Relaxed point defects in NaTaO3 (P4/mbm)

Each is one defect in a periodic cell, named by the atoms that it adds and removes. Nearby atoms may have rearranged, and its site needn't be the most stable one. Unless it was free, the lattice is the bulk crystal's, which may come from another functional.

O in place of one Ta atom (Na16O49Ta15, charge -2, atomic moments summing to 0.9 μB), loosely relaxed in r2SCAN:
80
Lattice="-10.9538 0 0 0 -10.9538 0 -5.4769 -5.4769 7.9098" pbc="T T T"
Ta -8.274 -8.287 0.012
Ta -2.771 -2.863 0.002
O -9.889 -7.104 0.099
O -4.17 -1.507 0.078
O -9.24 -4.456 0.172
O -9.183 -9.805 0.31
O -3.863 -9.75 0.262
O -3.814 -4.318 0.378
O -4.359 -6.968 0.451
O -9.608 -1.736 0.476
Na -10.952 -8.853 1.524
Na -5.442 -2.747 1.835
Na -8.495 -11.231 1.879
Na -2.764 -11.011 1.852
Na -8.262 -5.565 1.94
Na -11.074 -2.551 1.931
O -5.685 -10.989 1.976
Na -5.493 -8.329 1.961
O -2.368 -8.16 2.043
O -7.962 -7.977 2.005
Na -2.78 -5.704 1.987
O -11.171 -5.467 1.989
O -5.906 -5.36 2.033
O -2.485 -2.52 1.995
O -7.756 -2.807 2.066
O -11.482 -10.984 2.165
O -9.786 -12.561 3.685
O -9.36 -9.832 3.669
O -3.852 -9.825 3.77
O -4.365 -7.066 3.755
Ta -5.577 -5.485 3.834
O -9.314 -4.38 3.776
O -3.918 -4.362 3.799
O -4.355 -12.569 3.853
Ta -11.029 -10.952 3.908
Ta -5.494 -10.946 3.914
Ta -13.66 -8.208 3.933
Ta -8.266 -8.231 3.92
O -9.861 -7.109 3.912
Ta -10.977 -5.469 3.922
Ta -8.223 -2.738 3.92
Ta -13.705 -13.697 3.976
O -6.603 -9.338 4.042
O -12.07 -3.848 4.046
O -7.058 -12.106 4.201
O -12.587 -6.563 4.238
O -7.12 -6.625 4.235
O -12.094 -9.342 4.343
O -12.547 -12.154 4.392
O -6.625 -3.932 4.406
Na -8.229 -10.934 5.833
Na -8.286 -5.185 5.828
O -13.949 -13.879 5.94
Na -11.035 -13.579 5.869
O -8.663 -13.622 5.94
Na -5.41 -13.609 5.932
O -5.265 -10.883 5.937
Na -13.771 -10.829 5.93
Na -5.463 -8.25 5.865
O -10.685 -5.388 5.93
O -10.516 -11.056 5.992
O -8.443 -8.475 5.959
O -14.01 -8.24 5.963
Na -10.949 -8.058 5.966
O -5.157 -5.89 6.073
Na -13.832 -5.468 6.153
O -7.036 -6.443 7.245
O -5.802 -5.871 7.292
O -6.668 -14.556 7.555
O -12.575 -12.021 7.633
O -7.176 -11.883 7.74
O -11.911 -9.297 7.737
O -12.445 -6.623 7.704
O -11.997 -14.737 7.789
Ta -8.199 -13.65 7.837
Ta -11.008 -11.009 7.804
O -6.477 -9.177 7.846
Ta -10.941 -16.365 7.862
Ta -5.476 -10.943 7.898
Ta -13.704 -8.25 7.896

Na in place of one O atom (Na17O47Ta16, charge +1), loosely relaxed in r2SCAN:
80
Lattice="-10.9538 0 0 0 -10.9538 0 -5.4769 -5.4769 7.9098" pbc="T T T"
Ta -5.489 -10.899 0.008
O -3.838 -9.841 0.006
Ta -8.226 -8.153 0.014
Ta -2.801 -8.154 0.001
Ta -5.484 -5.402 0.027
O -9.347 -9.846 0.081
O -7.125 -6.57 0.069
O -9.317 -4.364 0.065
O -1.668 -1.069 0.077
O -6.609 -9.314 0.245
O -4.394 -7.09 0.202
O -1.106 -3.815 0.316
O -9.86 -1.636 0.286
O -5.359 -11.143 1.98
Na -8.225 -10.967 1.974
Na -2.841 -10.824 1.987
O -2.575 -8.297 1.959
Na -10.95 -8.126 1.988
O -8.445 -8.054 1.993
Na -5.534 -8.122 1.973
O -10.843 -5.694 1.986
Na -8.132 -5.512 1.984
O -5.604 -5.273 1.982
Na -2.627 -5.293 1.98
Na -10.203 -3.453 1.989
O -7.954 -2.859 1.982
Na -5.482 -2.672 1.962
O -3.017 -2.641 1.975
Na -11.725 -1.913 1.955
O -9.851 -12.557 3.588
O -12.065 -3.825 3.648
O -6.599 -9.307 3.721
O -4.368 -7.097 3.729
O -12.599 -12.057 3.87
Ta -5.48 -10.901 3.942
O -9.318 -9.855 3.948
Ta -8.213 -8.15 3.949
Ta -2.751 -8.19 3.918
O -7.12 -6.556 3.922
O -9.325 -4.345 3.909
Ta -8.18 -13.66 3.966
Ta -2.772 -13.643 3.983
O -7.111 -12.029 4.005
Ta -10.896 -10.923 4.047
O -3.836 -9.843 3.951
O -12.046 -9.333 4.04
O -12.588 -6.571 4.008
Ta -10.974 -5.454 3.976
Ta -5.448 -5.45 3.954
O -3.83 -4.379 4.03
O -4.381 -12.552 4.204
O -9.844 -7.075 4.225
O -6.595 -3.846 4.24
O -13.479 -13.799 5.948
O -8.448 -13.549 5.927
Na -5.563 -13.548 5.933
O -10.974 -11.251 5.935
Na -8.137 -10.884 5.943
O -5.61 -10.697 5.94
O -7.981 -8.317 5.931
Na -5.48 -8.208 5.896
O -13.878 -8.113 5.93
Na -11.072 -8.102 5.917
O -5.369 -5.829 5.93
Na -13.65 -5.427 5.923
Na -8.254 -5.428 5.902
O -11.093 -5.212 5.935
Na -10.99 -13.686 5.984
Na -13.672 -10.896 5.965
O -6.583 -14.784 7.678
O -15.331 -12.558 7.669
O -12.072 -9.321 7.654
O -9.866 -7.083 7.655
Ta -5.484 -16.332 7.802
O -9.307 -9.857 7.828
O -7.119 -12.04 7.872
Ta -5.496 -10.924 7.892
Ta -8.256 -8.165 7.877
Ta -13.72 -8.148 7.881
O -12.59 -6.556 7.875

Na in place of one O atom (Na17O47Ta16, charge +2, atomic moments summing to 0.4 μB), loosely relaxed in r2SCAN:
80
Lattice="-10.9538 0 0 0 -10.9538 0 -5.4769 -5.4769 7.9098" pbc="T T T"
Ta -5.493 -10.899 0.004
O -3.851 -9.826 0.009
Ta -8.239 -8.168 0.008
Ta -2.793 -8.162 0.002
Ta -5.493 -5.413 0.043
O -9.361 -9.833 0.087
O -7.103 -6.573 0.073
O -9.318 -4.355 0.06
O -1.637 -1.061 0.131
O -6.62 -9.32 0.229
O -4.371 -7.071 0.254
O -1.108 -3.814 0.312
O -9.854 -1.615 0.324
O -5.369 -11.134 1.98
Na -8.221 -10.959 1.977
Na -2.884 -10.856 1.974
O -2.537 -8.317 1.965
Na -5.549 -8.161 1.974
Na -10.954 -8.114 1.977
O -8.429 -8.05 1.99
O -10.844 -5.688 1.984
Na -8.162 -5.532 1.981
Na -2.632 -5.329 1.975
O -5.601 -5.212 1.983
Na -10.18 -3.468 1.98
O -7.949 -2.859 1.982
Na -5.486 -2.647 1.959
O -3.006 -2.64 1.978
Na -11.7 -1.957 1.965
O -9.855 -12.546 3.575
O -6.61 -9.312 3.737
O -4.356 -7.075 3.694
O -12.065 -3.816 3.657
O -12.584 -12.029 3.823
Ta -5.487 -10.9 3.94
O -9.342 -9.84 3.931
O -3.849 -9.827 3.948
Ta -8.23 -8.165 3.948
Ta -2.759 -8.188 3.915
O -7.1 -6.562 3.914
Ta -5.468 -5.441 3.93
O -9.328 -4.338 3.912
Ta -8.189 -13.656 3.964
Ta -2.78 -13.655 3.977
O -7.106 -12.036 4.012
O -12.581 -6.577 4.008
Ta -10.978 -5.451 3.968
O -3.84 -4.364 4.02
Ta -10.927 -10.939 4.1
O -12.053 -9.344 4.097
O -4.364 -12.538 4.2
O -9.831 -7.062 4.217
O -6.597 -3.85 4.252
O -13.472 -13.779 5.94
O -8.457 -13.541 5.93
Na -5.589 -13.513 5.936
O -10.877 -11.265 5.946
Na -8.137 -10.895 5.944
O -5.604 -10.702 5.94
O -7.977 -8.298 5.937
Na -5.477 -8.24 5.859
O -13.9 -8.095 5.928
Na -11.079 -8.057 5.921
O -5.314 -5.817 5.921
Na -13.635 -5.436 5.909
Na -8.317 -5.431 5.893
O -11.083 -5.224 5.932
Na -10.975 -13.722 6.001
Na -13.76 -10.9 5.972
O -12.072 -9.327 7.633
O -6.59 -14.81 7.678
O -15.315 -12.545 7.669
O -9.843 -7.067 7.668
O -9.317 -9.846 7.84
Ta -5.485 -5.421 7.758
O -7.104 -12.053 7.867
Ta -5.499 -10.92 7.889
Ta -13.709 -8.158 7.877
Ta -8.258 -8.18 7.879
O -12.579 -6.568 7.868

Na in place of one Ta atom (Na17O48Ta15, charge -4), loosely relaxed in r2SCAN:
80
Lattice="-10.9538 0 0 0 -10.9538 0 -5.4769 -5.4769 7.9098" pbc="T T T"
O -9.11 -9.855 0.007
O -6.472 -9.249 0.006
O -1.102 -9.11 0.016
Ta -8.223 -8.27 -0.001
Ta -2.686 -8.225 0
O -1.711 -6.471 0.005
O -3.818 -4.423 0.001
O -6.529 -3.819 0.001
O -1.058 -3.808 0.005
O -7.146 -1.063 0.009
Na -8.463 -11.053 1.864
Na -2.499 -10.873 1.859
Na -10.863 -8.456 1.87
Na -5.462 -8.163 1.931
Na -8.163 -5.5 1.933
Na -2.793 -5.462 1.93
Na -5.495 -2.793 1.931
Na -11.037 -2.489 1.856
O -5.46 -10.956 1.982
O -8.214 -8.173 1.993
O -2.787 -8.215 1.993
O -10.944 -5.484 1.982
O -5.479 -5.48 1.965
O -2.744 -2.766 1.992
O -8.189 -2.749 1.992
O -10.954 -10.97 2.101
O -7.158 -12.009 3.95
Ta -10.958 -10.955 3.923
O -6.531 -9.276 3.941
O -4.407 -7.168 3.939
O -12.634 -6.534 3.941
O -7.165 -6.55 3.938
O -3.785 -4.411 3.925
O -6.546 -3.788 3.929
O -9.883 -12.647 3.978
O -4.423 -12.637 3.957
O -12.645 -12.026 3.982
Ta -5.478 -10.957 3.954
O -9.264 -9.887 3.97
O -3.795 -9.903 3.968
O -12.023 -9.267 3.97
Ta -8.216 -8.219 3.954
Ta -2.742 -8.218 3.954
O -9.899 -7.161 3.965
Ta -10.955 -5.479 3.954
Ta -5.478 -5.477 3.984
O -9.271 -4.428 3.957
O -12.007 -3.799 3.953
Ta -8.217 -2.742 3.954
Ta -2.74 -2.742 3.955
O -5.473 -5.467 5.808
O -13.686 -13.67 5.917
O -8.236 -13.687 5.916
O -10.948 -10.959 5.943
O -5.487 -10.955 5.926
O -8.215 -8.26 5.915
O -13.644 -8.22 5.915
O -10.964 -5.48 5.926
Na -5.402 -13.942 6.049
Na -10.943 -13.639 5.977
Na -13.644 -10.978 5.977
Na -8.276 -10.944 5.976
Na -10.972 -8.269 5.977
Na -5.572 -7.97 6.043
Na -13.944 -5.57 6.049
Na -7.979 -5.398 6.041
O -9.283 -15.372 7.897
O -15.371 -12.626 7.902
O -9.899 -12.616 7.907
O -12.612 -12.01 7.906
Ta -10.955 -10.957 7.908
Ta -5.48 -10.957 7.908
O -14.72 -9.964 7.904
Ta -13.746 -8.216 7.907
Ta -8.211 -8.166 7.908
O -15.325 -7.32 7.898
O -9.959 -7.187 7.903
O -7.321 -6.583 7.904
Ta -10.956 -5.479 7.908
Na -5.48 -5.479 7.909

Ta in place of one O atom (Na16O47Ta17, charge +1), loosely relaxed in r2SCAN:
80
Lattice="-10.9538 0 0 0 -10.9538 0 -5.4769 -5.4769 7.9098" pbc="T T T"
Ta -8.187 -8.158 0.007
Ta -5.483 -5.44 0.002
O -9.352 -4.383 0.046
O -9.866 -7.136 0.177
O -3.874 -4.328 0.182
O -4.344 -1.592 0.24
O -9.297 -9.822 0.254
O -4.415 -7.085 0.257
O -9.942 -1.714 0.616
Na -8.172 -11.022 1.972
O -5.608 -10.737 1.977
Na -3.044 -10.733 1.977
Na -5.519 -8.26 1.974
O -2.579 -8.308 1.984
Na -11.093 -8.105 1.973
O -7.903 -8.115 1.975
Na -8.103 -5.606 1.968
O -11.16 -5.469 1.978
Na -2.707 -5.516 1.978
O -5.777 -5.323 1.995
Na -10.091 -3.598 1.982
O -7.94 -2.893 1.995
Na -5.505 -2.846 1.961
O -2.348 -2.683 1.967
Ta -11.516 -1.441 1.957
O -9.968 -12.627 3.511
O -4.356 -12.559 3.703
O -9.296 -9.823 3.676
O -4.416 -7.101 3.684
O -9.866 -7.135 3.771
O -3.866 -4.33 3.793
Ta -8.184 -8.159 3.934
O -9.347 -4.388 3.906
Ta -13.673 -13.67 3.976
Ta -8.194 -13.678 3.951
O -12.53 -12.062 3.97
O -7.161 -12.02 3.974
Ta -5.491 -10.95 3.953
Ta -10.901 -10.781 3.994
O -3.868 -9.835 3.987
Ta -2.796 -8.175 3.952
O -12.65 -6.556 4.03
Ta -10.98 -5.52 3.983
Ta -5.471 -5.448 3.952
O -7.14 -6.543 4.128
O -6.607 -9.319 4.192
O -12.089 -9.245 4.219
O -12.092 -3.887 4.2
O -6.619 -3.834 4.276
O -13.945 -13.662 5.925
Na -5.413 -13.576 5.904
Na -10.937 -13.55 5.878
O -8.524 -13.526 5.903
O -5.344 -11.177 5.917
Na -13.703 -10.856 5.93
Na -8.174 -10.877 5.949
O -8.498 -8.221 5.926
Na -5.481 -8.097 5.931
O -10.814 -5.689 5.944
O -5.207 -5.688 5.92
Na -13.656 -5.387 5.908
Na -8.245 -5.375 5.918
O -10.748 -11.111 5.956
Na -10.921 -8.104 5.961
O -14.008 -8.047 5.964
O -6.624 -9.376 7.642
O -12.078 -14.788 7.666
O -6.607 -14.722 7.653
O -12.109 -9.288 7.663
Ta -5.449 -16.233 7.849
O -12.623 -12.007 7.764
O -7.032 -6.612 7.842
Ta -10.963 -16.414 7.903
O -9.337 -15.308 7.892
Ta -8.288 -13.631 7.88
O -7.169 -12.037 7.857
Ta -5.495 -10.989 7.87
Ta -13.694 -8.171 7.888
Ta -8.205 -8.203 7.863
O -12.635 -6.535 7.9

Ta in place of one O atom (Na16O47Ta17, charge +3), loosely relaxed in r2SCAN:
80
Lattice="-10.9538 0 0 0 -10.9538 0 -5.4769 -5.4769 7.9098" pbc="T T T"
Ta -8.167 -8.161 0.012
Ta -2.81 -8.163 0.007
Ta -5.483 -5.459 0.03
O -7.173 -1.065 0.043
Ta -5.491 -0.014 0.007
O -7.149 -6.514 0.09
O -9.872 -7.137 0.152
O -1.651 -1.001 0.216
O -4.401 -7.062 0.305
O -4.356 -1.596 0.259
O -9.987 -1.664 0.569
Na -8.21 -10.936 1.978
Na -3.115 -10.781 1.971
O -5.57 -10.707 1.975
O -2.586 -8.368 1.968
O -8.05 -8.322 1.986
Na -5.572 -8.297 1.973
Na -11.063 -8.079 1.983
Na -8.119 -5.552 1.987
O -11.127 -5.471 1.976
Na -2.685 -5.451 1.974
O -5.624 -5.175 1.98
Na -10.095 -3.61 1.974
O -7.956 -2.958 1.971
Na -5.538 -2.754 1.976
O -2.35 -2.814 1.977
Ta -11.464 -1.41 1.979
O -9.977 -12.587 3.328
O -4.396 -7.068 3.637
O -4.352 -12.554 3.695
O -12.601 -11.966 3.756
O -9.859 -7.126 3.801
O -7.168 -12.019 3.891
Ta -5.485 -10.97 3.947
O -7.142 -6.506 3.895
Ta -5.469 -5.468 3.93
Ta -13.646 -13.681 3.979
Ta -8.163 -13.694 3.99
O -9.298 -9.829 4.013
O -3.871 -9.813 4.023
Ta -8.156 -8.163 3.953
Ta -2.812 -8.167 3.956
O -12.657 -6.553 3.964
Ta -10.978 -5.541 3.987
O -9.381 -4.333 3.95
O -3.889 -4.301 4.009
Ta -10.941 -10.761 4.126
O -6.595 -9.306 4.183
O -12.049 -9.236 4.184
O -12.09 -3.872 4.213
O -6.624 -3.83 4.283
Na -10.895 -13.732 5.946
Na -5.325 -13.557 5.883
O -13.806 -13.455 5.92
O -8.514 -13.443 5.897
O -5.4 -11.182 5.911
Na -8.095 -10.91 5.943
Na -5.408 -8.259 5.944
O -5.366 -5.885 5.907
O -10.873 -5.704 5.948
Na -8.293 -5.476 5.898
Na -13.592 -5.439 5.919
O -10.92 -11.342 5.956
Na -13.735 -10.945 5.97
Na -10.807 -8.088 5.985
O -13.978 -7.994 5.953
O -8.324 -7.967 5.954
O -6.585 -14.72 7.628
O -6.619 -9.352 7.65
O -12.108 -9.312 7.576
Ta -5.471 -16.239 7.731
O -12.087 -14.789 7.685
O -9.362 -15.279 7.822
O -14.792 -15.307 7.905
O -7.184 -12.029 7.893
Ta -5.5 -11.018 7.878
O -14.857 -9.826 7.908
O -9.372 -9.774 7.853
Ta -13.654 -8.211 7.893
Ta -8.174 -8.207 7.889

Ta in place of one O atom (Na16O47Ta17, charge +5), loosely relaxed in r2SCAN:
80
Lattice="-10.9538 0 0 0 -10.9538 0 -5.4769 -5.4769 7.9098" pbc="T T T"
Ta -5.529 -10.876 0.014
Ta -8.218 -8.148 0.025
O -1.661 -6.516 0.043
Ta -0.013 -5.463 0.001
O -9.305 -4.364 0.017
O -7.149 -1.066 0.032
O -9.315 -9.847 0.087
O -7.139 -6.533 0.05
Ta -5.523 -5.453 0.073
O -6.612 -9.276 0.201
O -4.405 -7.071 0.226
O -1.655 -1.069 0.248
O -0.982 -3.622 0.469
O -9.982 -1.709 0.472
Ta -11.682 -1.849 1.828
O -2.804 -2.608 1.944
O -5.362 -11.061 1.984
Na -8.232 -11.044 1.993
Na -3.001 -10.737 1.964
O -2.631 -8.32 1.973
Na -5.459 -8.238 1.986
Na -10.998 -8.067 1.984
O -8.424 -8.022 1.976
O -10.804 -5.697 2.004
Na -8.095 -5.59 1.982
Na -2.677 -5.435 2.002
O -5.601 -5.226 1.991
Na -9.947 -3.695 2.021
O -7.913 -2.902 2.005
Na -5.491 -2.641 1.96
O -10.081 -12.55 3.26
O -12.552 -11.993 3.44
O -12.001 -3.724 3.606
O -4.362 -7.067 3.727
O -6.618 -9.29 3.751
O -9.332 -9.852 3.884
Ta -8.214 -8.162 3.918
Ta -2.751 -8.205 3.925
O -7.13 -6.53 3.908
Ta -2.81 -13.724 4.011
O -7.153 -12.013 3.965
Ta -5.516 -10.897 3.954
O -3.886 -9.793 4.026
O -12.598 -6.56 3.972
Ta -10.979 -5.474 3.987
Ta -5.47 -5.53 3.97
O -3.833 -4.354 3.987
O -9.328 -4.308 4.021
Ta -8.074 -2.786 3.979
O -4.33 -12.521 4.147
Ta -10.9 -10.896 4.077
O -12.067 -9.352 4.053
O -9.833 -7.065 4.227
O -6.546 -3.825 4.285
O -13.442 -13.693 5.91
O -8.426 -13.446 5.92
O -10.918 -11.28 5.894
Na -8.145 -10.981 5.931
O -7.944 -8.289 5.936
Na -5.442 -8.261 5.917
Na -11.125 -8.032 5.91
Na -13.638 -5.524 5.928
Na -8.342 -5.486 5.925
O -11.15 -5.278 5.941
Na -10.927 -13.764 5.987
Na -5.568 -13.487 5.956
Na -13.804 -10.91 5.996
O -5.669 -10.733 5.968
O -13.869 -8.035 5.954
O -5.379 -5.841 5.957
O -12.057 -9.305 7.648
O -15.332 -12.539 7.678
O -9.85 -7.088 7.7
Ta -5.454 -16.288 7.812
O -6.577 -14.769 7.757
O -9.297 -9.89 7.828
Ta -8.355 -8.254 7.801
O -9.347 -15.281 7.852
Ta -8.288 -13.616 7.901
Ta -13.662 -8.196 7.885

Ta in place of one O atom (Na16O47Ta17, charge +7), loosely relaxed in r2SCAN:
80
Lattice="-10.9538 0 0 0 -10.9538 0 -5.4769 -5.4769 7.9098" pbc="T T T"
Ta -5.548 -10.893 0.001
Ta -8.211 -8.187 0.031
Ta -2.741 -8.203 0.012
O -7.182 -1.041 0.016
O -7.112 -6.547 0.134
O -1.627 -6.535 0.071
Ta -5.473 -5.543 0.092
O -6.64 -9.281 0.209
O -4.338 -7.047 0.31
O -1.616 -0.962 0.548
O -1.036 -3.605 0.553
O -10.164 -1.538 0.703
Na -8.261 -11.103 1.983
O -5.388 -11.061 1.976
Na -3.049 -10.777 1.977
O -2.56 -8.393 1.977
Na -5.392 -8.346 1.979
O -8.507 -8.098 1.976
Na -11.013 -8.02 1.97
O -10.733 -5.663 1.978
Na -8.163 -5.663 1.97
Na -2.66 -5.404 1.979
O -5.548 -5.101 1.978
Na -9.823 -3.709 1.982
O -7.864 -2.892 1.982
Na -5.446 -2.623 1.97
O -2.927 -2.61 1.974
Ta -11.743 -2.092 1.973
O -10.168 -12.485 3.237
O -12.573 -11.921 3.407
O -11.994 -3.605 3.394
O -4.341 -7.047 3.655
O -6.648 -9.287 3.751
O -7.116 -6.544 3.812
O -7.18 -11.998 3.943
Ta -8.212 -8.186 3.919
Ta -2.742 -8.2 3.936
O -12.583 -6.534 3.882
Ta -5.475 -5.542 3.859
Ta -2.882 -13.705 4.046
Ta -5.547 -10.896 3.951
O -9.384 -9.837 4
O -3.941 -9.745 4.024
Ta -10.956 -5.487 3.969
O -9.358 -4.237 4.026
Ta -8.026 -2.798 4.01
O -3.829 -4.358 4.095
O -4.359 -12.511 4.187
Ta -10.94 -10.915 4.203
O -12.085 -9.377 4.159
O -9.815 -7.005 4.224
O -6.523 -3.84 4.313
Na -5.388 -8.337 5.838
O -13.385 -13.644 5.903
O -8.378 -13.438 5.934
O -13.838 -7.975 5.934
Na -11.047 -8.039 5.875
O -5.416 -5.918 5.895
Na -13.608 -5.534 5.903
Na -8.382 -5.504 5.874
O -11.192 -5.242 5.904
Na -10.866 -13.811 6.029
Na -5.556 -13.515 5.992
O -10.898 -11.38 5.969
Na -13.863 -10.962 5.987
Na -8.133 -11.007 5.952
O -5.708 -10.726 5.961
O -7.901 -8.161 5.96
O -15.289 -12.483 7.645
O -12.001 -9.317 7.57
O -6.594 -14.847 7.721
O -9.841 -7.039 7.673
Ta -5.457 -5.44 7.656
O -9.41 -15.229 7.833
O -9.303 -9.839 7.762
O -14.834 -9.714 7.845
Ta -8.362 -8.23 7.815
O -14.849 -15.32 7.854
Ta -5.48 -10.962 7.896
Ta -13.507 -8.27 7.858

Ta in place of one O atom (Na16O47Ta17, charge +2, atomic moments summing to 0.7 μB), loosely relaxed in r2SCAN:
80
Lattice="-10.9538 0 0 0 -10.9538 0 -5.4769 -5.4769 7.9098" pbc="T T T"
Ta -8.188 -8.155 0.009
Ta -5.489 -5.437 0.016
O -9.352 -4.375 0.05
O -9.301 -9.827 0.223
O -9.865 -7.131 0.171
O -3.882 -4.325 0.165
O -4.344 -1.589 0.242
O -4.413 -7.083 0.291
O -9.948 -1.684 0.556
Na -8.187 -11.012 1.975
Na -3.068 -10.761 1.98
O -5.613 -10.741 1.979
Na -5.544 -8.278 1.974
O -2.579 -8.321 1.977
Na -11.073 -8.093 1.974
O -7.927 -8.13 1.979
Na -8.117 -5.609 1.972
O -11.155 -5.467 1.98
Na -2.688 -5.481 1.973
O -5.771 -5.32 1.988
Na -10.089 -3.591 1.982
O -7.937 -2.899 1.993
Na -5.503 -2.813 1.963
O -2.342 -2.682 1.971
Ta -11.515 -1.446 1.967
O -9.96 -12.617 3.436
O -4.352 -12.552 3.709
O -9.29 -9.832 3.73
O -4.412 -7.095 3.673
O -9.863 -7.129 3.782
O -3.878 -4.326 3.8
Ta -5.494 -10.943 3.95
Ta -8.182 -8.155 3.939
Ta -2.815 -8.167 3.937
Ta -5.476 -5.448 3.942
O -9.355 -4.37 3.918
Ta -13.678 -13.67 3.981
Ta -8.189 -13.676 3.961
O -12.525 -12.064 3.977
O -7.161 -12.022 3.984
O -3.861 -9.834 3.987
O -12.641 -6.575 4.025
Ta -10.979 -5.515 3.981
Ta -10.903 -10.767 4.054
O -7.136 -6.533 4.118
O -12.068 -9.267 4.182
O -6.601 -9.311 4.188
O -12.104 -3.892 4.196
O -6.621 -3.832 4.279
O -13.941 -13.654 5.927
Na -10.951 -13.599 5.891
O -8.535 -13.517 5.91
Na -5.411 -13.544 5.894
O -5.348 -11.16 5.92
Na -13.74 -10.88 5.943
O -8.481 -8.198 5.933
Na -5.473 -8.127 5.939
O -10.824 -5.68 5.947
O -5.177 -5.737 5.91
Na -13.637 -5.387 5.901
Na -8.284 -5.39 5.915
O -10.71 -11.184 5.964
Na -8.148 -10.862 5.96
O -13.996 -8.053 5.961
Na -10.902 -8.075 5.957
O -12.101 -9.299 7.629
O -12.082 -14.79 7.678
O -6.597 -14.735 7.65
O -6.629 -9.373 7.659
Ta -5.447 -16.223 7.792
O -12.619 -12.007 7.776
Ta -10.969 -16.415 7.905
O -9.339 -15.306 7.893
Ta -8.307 -13.626 7.895
O -7.163 -12.051 7.859
Ta -5.497 -10.988 7.873
Ta -13.688 -8.181 7.885
Ta -8.207 -8.197 7.869
O -7.039 -6.593 7.864
O -12.637 -6.544 7.901

Ta in place of one O atom (Na16O47Ta17, charge +4, atomic moments summing to 0.8 μB), loosely relaxed in r2SCAN:
80
Lattice="-10.9538 0 0 0 -10.9538 0 -5.4769 -5.4769 7.9098" pbc="T T T"
Ta -8.174 -8.16 0.015
Ta -2.814 -8.163 0.008
O -7.177 -1.064 0.039
Ta -5.497 -0.004 0.007
O -9.868 -7.13 0.137
O -7.146 -6.515 0.09
Ta -5.488 -5.467 0.055
O -4.359 -1.596 0.245
O -1.624 -1.014 0.244
O -4.404 -7.062 0.311
O -10.011 -1.646 0.589
Na -8.214 -10.957 1.976
Na -3.105 -10.789 1.972
O -5.577 -10.719 1.975
O -2.575 -8.371 1.968
O -8.066 -8.318 1.983
Na -5.565 -8.319 1.977
Na -11.063 -8.064 1.98
Na -8.14 -5.575 1.991
O -11.112 -5.473 1.977
Na -2.654 -5.452 1.978
O -5.648 -5.164 1.982
Na -10.048 -3.632 1.982
O -7.945 -2.952 1.975
O -2.333 -2.769 1.974
Na -5.535 -2.723 1.981
Ta -11.49 -1.478 1.962
O -10.008 -12.566 3.325
O -4.394 -7.064 3.636
O -4.353 -12.549 3.712
O -12.57 -11.973 3.695
O -9.857 -7.121 3.813
O -7.169 -12.02 3.9
Ta -5.493 -10.957 3.947
Ta -8.167 -8.161 3.945
O -7.136 -6.512 3.894
Ta -5.474 -5.475 3.912
Ta -13.679 -13.691 3.993
Ta -8.141 -13.704 3.995
O -9.308 -9.84 4.002
O -3.878 -9.807 4.016
Ta -2.808 -8.17 3.954
O -12.645 -6.565 3.963
Ta -10.983 -5.526 3.988
O -9.375 -4.325 3.957
O -3.877 -4.308 3.97
Ta -10.932 -10.78 4.156
O -12.056 -9.27 4.2
O -6.607 -9.304 4.179
O -12.095 -3.865 4.191
O -6.607 -3.828 4.3
Na -10.891 -13.748 5.939
Na -5.351 -13.522 5.897
O -13.797 -13.441 5.911
O -8.511 -13.445 5.901
O -5.406 -11.157 5.913
Na -8.082 -10.925 5.941
Na -5.404 -8.274 5.946
O -5.349 -5.868 5.903
O -10.882 -5.684 5.948
Na -13.575 -5.453 5.924
Na -8.317 -5.461 5.891
O -10.899 -11.323 5.962
Na -13.764 -10.926 5.977
Na -10.839 -8.058 5.968
O -13.967 -7.996 5.952
O -8.326 -7.964 5.957
O -6.589 -14.743 7.615
O -12.089 -9.309 7.571
Ta -5.467 -16.245 7.702
O -12.095 -14.784 7.69
O -6.625 -9.347 7.67
O -9.365 -15.278 7.829
O -14.797 -15.314 7.902
O -7.173 -12.04 7.894
Ta -5.505 -11.003 7.878
O -14.855 -9.811 7.906
O -9.36 -9.789 7.889
Ta -13.628 -8.223 7.89
Ta -8.21 -8.221 7.87
